Relaxed structures: R-3m KYS2(10-14) on R-3m RbTmS2(10-14)

1 cell of KYS2(10-14) on 1 of RbTmS2(10-14), with [1-210] along [1-210]; the film is strained by +3.0% and −1.1% in the plane and −0.2% along its normal. The learned potential PET-MAD placed the film on the substrate, for up to three pairs of terminations. DFT then relaxed up to 6 Å on each side of the interface, with the rest of the substrate held and the rest of the film rigid, and the same atoms of each slab alone.

The interface (7 K, 7 Rb, 28 S, 7 Tm and 7 Y atoms), relaxed in r2SCAN+rVV10:
56
Lattice="3.9817 0 0 0 8.8867 0 0 0 51.84" pbc="T T F"
Rb 0.005 6.9 6.502
S 1.992 0.661 6.56
Tm 0 2.396 7.006
S 1.991 4.309 6.994
S 0 2.485 9.655
Tm 1.99 4.403 9.76
Rb 1.993 8.766 9.753
S 3.981 6.242 9.97
S 1.991 4.356 12.546
Rb 0 1.751 12.778
Tm 0 6.194 12.778
S 1.991 8.032 13.01
S 0 6.14 15.497
Rb 1.991 3.535 15.729
Tm 1.991 7.978 15.729
S 0 0.929 15.961
S 1.991 7.924 18.448
Tm 0 0.875 18.68
Rb 0 5.319 18.68
S 1.991 2.713 18.912
S 0.003 0.849 21.404
Tm 1.994 2.685 21.645
Rb 1.995 7.126 21.636
S 0.004 4.519 21.882
S 1.997 2.655 24.388
Rb 0.008 0.064 24.574
Tm 0.006 4.49 24.611
S 1.998 6.332 24.805
S 0.008 4.467 27.352
K 1.999 1.953 27.527
Y 2 6.373 27.557
S 0.009 8.287 27.732
S 2.001 6.415 30.32
K 0.011 3.886 30.472
Y 0.011 8.33 30.48
S 2.002 1.356 30.638
S 0.011 8.365 33.236
Y 2.002 1.389 33.403
K 2.001 5.833 33.403
S 0.01 3.303 33.572
S 2.002 1.412 36.167
Y 0.011 3.323 36.333
K 0.01 7.767 36.334
S 2.001 5.237 36.502
S 0.011 3.346 39.098
K 2.001 0.814 39.264
Y 2.002 5.257 39.264
S 0.01 7.17 39.434
S 2.002 5.287 42.044
K 0.011 2.793 42.204
Y 0.01 7.171 42.209
S 2 0.23 42.268
Y 2.001 0.377 44.908
S 0.012 7.32 44.953
S 0.011 2.145 45.27
K 2.006 4.725 45.26

The strained slab of R-3m KYS2(10-14) alone (7 K, 14 S and 7 Y atoms), relaxed in r2SCAN+rVV10:
28
Lattice="3.9817 0 0 0 8.8867 0 0 0 32" pbc="T T F"
K 2.01 1.935 7.062
S 0.017 4.526 7.064
Y 2.007 6.298 7.436
S 0.017 8.231 7.378
K 0.018 3.875 10.14
S 2.008 6.443 10.07
Y 0.017 8.384 10.133
S 2.008 1.38 10.287
S 0.017 8.384 12.906
Y 2.007 1.408 13.072
K 2.006 5.852 13.072
S 0.015 3.322 13.241
S 2.008 1.431 15.837
Y 0.016 3.342 16.003
K 0.016 7.786 16.003
S 2.006 5.255 16.172
S 0.017 3.365 18.768
K 2.006 0.833 18.934
Y 2.007 5.276 18.934
S 0.015 7.189 19.103
S 2.007 5.306 21.714
S 2.006 0.249 21.938
K 0.016 2.812 21.874
Y 0.016 7.19 21.879
Y 2.007 0.396 24.578
S 0.018 7.339 24.623
S 0.017 2.164 24.94
K 2.012 4.744 24.93
